Relaxed surfaces of Ca8Ga12O27 (R3m)

Miller indices refer to the conventional cell with roughly a = 12.8 Å, c = 15.7 Å. A slab's termination, or an adsorbate's site, needn't be the most stable one. Unless it was free, the lattice is the bulk crystal's, which may come from another functional.

A (10-10) slab (24 Ca, 36 Ga and 81 O atoms), relaxed in r2SCAN with the first 53 atoms held:
141
Lattice="12.7563 0 0 0 15.6721 0 0 0 26.0744" pbc="T T F"
O 2.94 3.306 11.192
O 9.816 3.306 11.192
O 2.952 11.16 11.2
O 9.804 11.16 11.2
O 0 3.609 11.439
O 0 11.372 11.445
Ca 0 7.102 11.718
Ca 0 14.879 11.762
Ca 4.415 9.655 12.044
Ca 8.341 9.655 12.044
Ca 4.453 1.878 12.066
Ca 8.303 1.878 12.066
O 4.689 6.148 12.202
O 8.067 6.148 12.202
O 4.694 14.057 12.205
O 8.062 14.057 12.205
Ga 1.604 3.973 12.262
Ga 11.152 3.973 12.262
Ga 1.593 11.797 12.259
Ga 11.163 11.797 12.259
O 1.664 5.793 12.497
O 11.092 5.793 12.497
O 1.665 13.614 12.532
O 11.092 13.614 12.532
O 2.947 0.569 13.117
O 9.81 0.569 13.117
O 2.916 8.39 13.101
O 9.84 8.39 13.101
O 6.378 2.658 13.177
Ca 6.378 5.018 13.177
Ga 3.187 6.573 13.175
Ga 9.569 6.573 13.175
O 6.378 9.264 13.177
O 6.378 10.758 13.177
Ca 6.378 13.008 13.177
Ga 3.18 14.421 13.183
Ga 9.577 14.421 13.183
O 0 0.712 13.451
O 0 8.53 13.465
O 1.797 3.166 13.9
O 10.959 3.166 13.9
O 1.768 11.017 13.918
O 10.989 11.017 13.918
Ga 1.597 1.349 14.098
Ga 11.159 1.349 14.098
Ga 1.594 9.197 14.087
Ga 11.162 9.197 14.087
O 3.426 5.936 14.882
O 9.331 5.936 14.882
O 3.438 13.754 14.875
O 9.318 13.754 14.875
O 6.378 6.148 15.128
O 6.378 14.057 15.122
O 3.213 0.204 7.633
O 6.289 0.95 7.646
O 6.652 8.905 7.64
O 9.931 8.506 8.012
Ca 2.237 14.103 8.204
Ca 6.066 4.381 8.307
Ga 8.354 9.172 8.316
Ga 4.554 1.055 8.374
O 1.961 11.656 8.445
Ca 6.411 12.186 8.424
O 11.002 4.16 8.55
Ca 10.901 6.664 8.528
Ca 11.294 14.143 8.533
O 1.446 3.941 8.603
Ca 1.572 6.13 8.566
O 11.366 11.943 8.632
O 4.493 2.913 8.653
O 8.282 11.016 8.669
Ga 7.418 1.461 8.873
O 7.897 3.209 8.923
O 3.63 5.547 9.188
Ga 5.789 9.025 9.21
O 4.03 13.347 9.247
Ca 0.189 10.602 9.289
Ca 12.515 2.77 9.357
Ga 3.047 3.737 9.406
O 5.113 10.745 9.439
O 9.376 13.646 9.39
Ga 9.488 4.077 9.525
O 9.072 5.881 9.481
O 0.082 7.37 9.478
Ga 3.425 11.599 9.504
Ga 9.749 11.784 9.453
O 0.446 14.783 9.456
O 12.245 0.257 9.615
O 6.293 5.81 9.895
O 6.564 13.737 9.904
O 4.89 0.577 10.214
O 8.238 0.604 10.203
O 4.489 8.226 10.184
O 7.532 8.535 10.174
Ga 4.649 6.426 10.413
Ga 4.941 14.43 10.416
Ga 8.136 14.439 10.424
Ga 7.797 6.679 10.461
Ca 6.193 1.662 15.282
Ca 6.567 9.463 15.417
O 0.045 5.753 15.502
Ca 10.92 4.572 15.718
Ca 1.834 12.404 15.746
Ca 1.856 4.374 15.78
Ca 10.912 12.199 15.817
O 11.076 0.943 15.945
O 1.457 1.267 15.875
O 1.681 8.809 15.948
O 11.266 9.121 15.873
Ga 4.782 6.489 15.973
Ga 8.019 6.624 15.977
Ga 7.984 14.348 15.971
Ga 4.723 14.488 15.976
O 4.486 0.613 16.121
O 7.964 0.537 16.17
O 8.266 8.413 16.201
O 4.789 8.342 16.253
O 12.725 13.259 16.296
Ga 9.463 1.418 16.449
Ga 3.295 9.247 16.479
O 9.296 3.137 16.911
O 0.026 5.175 16.906
Ca 12.517 7.536 16.942
O 3.471 10.97 16.942
Ca 0.243 15.337 16.964
Ga 2.891 1.071 17.059
O 6.278 3.128 17.095
Ga 9.867 8.913 17.095
O 3.212 2.942 17.247
O 6.479 10.998 17.174
Ga 7.801 4.054 17.32
O 9.532 10.787 17.291
Ga 4.946 11.914 17.355
Ga 4.662 3.887 17.482
Ga 8.1 11.761 17.524
O 4.511 5.632 17.561
O 8.01 5.744 17.583
O 8.254 13.509 17.566
O 4.761 13.613 17.58
O 10.705 7.762 18.128
O 2.11 15.55 18.092

A (11-20) slab (32 Ca, 48 Ga and 108 O atoms), relaxed in r2SCAN with the first 70 atoms held:
188
Lattice="9.0295 0 0 0.0752 25.5657 0 0 0 27.7763" pbc="T T F"
Ca 7.646 0.009 11.925
Ca 7.684 12.792 11.925
Ca 3.203 6.436 11.963
Ca 3.24 19.219 11.963
O 5.425 0.034 12.091
O 0.952 6.427 12.121
O 5.462 12.817 12.091
O 0.99 19.21 12.121
O 5.8 2.989 12.224
O 1.295 3.506 12.204
O 1.324 9.348 12.224
O 5.784 9.84 12.199
O 5.838 15.772 12.224
O 1.333 16.289 12.204
O 1.362 22.131 12.224
O 5.822 22.622 12.199
Ga 4.555 1.64 12.284
Ga 0.037 4.845 12.294
Ga 0.05 8.022 12.295
Ga 4.572 11.22 12.291
Ga 4.593 14.423 12.284
Ga 0.075 17.628 12.294
Ga 0.088 20.805 12.295
Ga 4.61 24.003 12.291
O 0.179 0.252 13.888
O 3.674 1.819 13.888
Ca 1.481 2.088 13.888
Ca 5.922 4.507 13.888
O 8.173 4.66 13.888
O 4.56 6.429 13.888
O 8.17 8.147 13.888
Ca 5.926 8.354 13.888
Ca 1.428 10.825 13.888
O 3.676 11.075 13.888
O 8.382 11.817 13.888
O 0.217 13.035 13.888
O 3.712 14.602 13.888
Ca 1.519 14.871 13.888
Ca 5.96 17.29 13.888
O 8.21 17.443 13.888
O 4.598 19.212 13.888
O 8.208 20.93 13.888
Ca 5.963 21.137 13.888
Ca 1.466 23.608 13.888
O 3.713 23.858 13.888
O 8.42 24.6 13.888
Ga 4.555 1.64 15.492
Ga 0.037 4.845 15.482
Ga 0.05 8.022 15.482
Ga 4.572 11.22 15.485
Ga 4.593 14.423 15.492
Ga 0.075 17.628 15.482
Ga 0.088 20.805 15.482
Ga 4.61 24.003 15.485
O 5.8 2.989 15.552
O 1.295 3.506 15.572
O 1.324 9.348 15.553
O 5.784 9.84 15.577
O 5.838 15.772 15.552
O 1.333 16.289 15.572
O 1.362 22.131 15.553
O 5.822 22.622 15.577
O 5.425 0.034 15.686
O 0.952 6.427 15.656
O 5.462 12.817 15.686
O 0.99 19.21 15.656
Ca 3.203 6.436 15.813
Ca 3.24 19.219 15.813
Ca 7.646 0.009 15.851
Ca 7.684 12.792 15.851
Ca 1.124 8.87 7.337
Ca 1.42 16.611 7.312
O 8.43 10.67 7.437
O 3.323 8.45 7.498
O 8.201 14.954 7.504
O 3.757 16.569 7.503
Ca 5.866 14.978 7.624
O 0.102 18.266 7.708
O 8.996 7.109 7.769
Ca 6.307 11.168 8.02
O 5.053 12.989 8.124
O 5.259 19.194 8.701
O 5.326 6.447 8.89
Ga 4.37 8.12 8.898
Ga 4.443 17.467 8.899
Ga 0.086 11.192 9.044
O 0.865 0.02 9.131
O 1.489 2.85 9.119
O 5.831 9.236 9.112
Ga 8.996 14.433 9.056
Ca 7.589 18.703 9.137
O 1.565 22.775 9.128
O 5.741 3.393 9.189
O 0.88 12.83 9.217
O 1.354 15.646 9.246
O 6.081 16.612 9.181
O 5.786 22.231 9.167
Ga 4.746 4.857 9.312
Ca 7.635 6.638 9.322
O 1.347 9.896 9.295
Ga 4.785 20.775 9.273
Ga 0.23 1.694 9.44
Ca 3.213 12.88 9.446
Ga 0.284 23.908 9.44
Ca 3.123 0.023 9.568
O 7.636 11.17 10.23
O 3.421 17.565 10.447
O 7.841 23.933 10.4
O 7.82 1.713 10.453
O 3.4 4.729 10.495
O 3.461 8.093 10.535
O 7.852 14.53 10.512
O 3.468 20.903 10.493
Ga 2.339 3.277 10.695
Ga 6.788 3.272 10.678
Ga 2.391 9.592 10.732
Ga 6.758 9.583 10.672
Ga 6.868 16.049 10.746
Ga 2.36 16.052 10.691
Ga 6.834 22.343 10.664
Ga 2.404 22.352 10.716
O 7.823 4.748 10.916
O 3.331 11.157 10.949
O 7.893 20.897 10.898
O 3.224 1.666 11.013
O 7.775 8.089 11.012
O 3.353 14.534 10.96
O 3.278 23.976 11.018
O 7.787 17.611 11.061
O 7.787 17.611 16.716
O 3.224 1.666 16.764
O 7.775 8.089 16.764
O 3.331 11.157 16.827
O 3.353 14.534 16.817
O 3.278 23.976 16.759
O 7.823 4.748 16.86
O 7.893 20.897 16.878
Ga 2.391 9.592 17.044
Ga 6.868 16.049 17.03
Ga 2.339 3.277 17.081
Ga 6.788 3.272 17.098
Ga 6.758 9.583 17.104
Ga 2.36 16.052 17.085
Ga 6.834 22.343 17.112
Ga 2.404 22.352 17.06
O 3.461 8.093 17.241
O 7.82 1.713 17.324
O 3.4 4.729 17.281
O 7.852 14.53 17.265
O 3.421 17.565 17.329
O 3.468 20.903 17.283
O 7.841 23.933 17.377
O 7.636 11.17 17.546
Ca 3.123 0.023 18.208
Ga 0.23 1.694 18.336
Ca 3.213 12.88 18.33
Ga 0.284 23.908 18.336
Ga 4.746 4.857 18.464
Ca 7.635 6.638 18.455
O 1.347 9.896 18.481
O 1.354 15.646 18.53
Ga 4.785 20.775 18.504
O 0.865 0.02 18.645
O 5.741 3.393 18.588
O 0.88 12.83 18.56
O 6.081 16.612 18.595
Ca 7.589 18.703 18.639
O 5.786 22.231 18.609
O 1.565 22.775 18.649
O 1.489 2.85 18.657
O 5.831 9.236 18.664
Ga 0.086 11.192 18.733
Ga 8.996 14.433 18.72
O 5.326 6.447 18.887
Ga 4.37 8.12 18.878
Ga 4.443 17.467 18.878
O 5.259 19.194 19.075
O 5.053 12.989 19.653
Ca 6.307 11.168 19.757
O 8.996 7.109 20.007
O 0.102 18.266 20.068
Ca 5.866 14.978 20.153
O 3.323 8.45 20.278
O 8.43 10.67 20.34
O 8.201 14.954 20.272
O 3.757 16.569 20.273
Ca 1.124 8.87 20.44
Ca 1.42 16.611 20.465
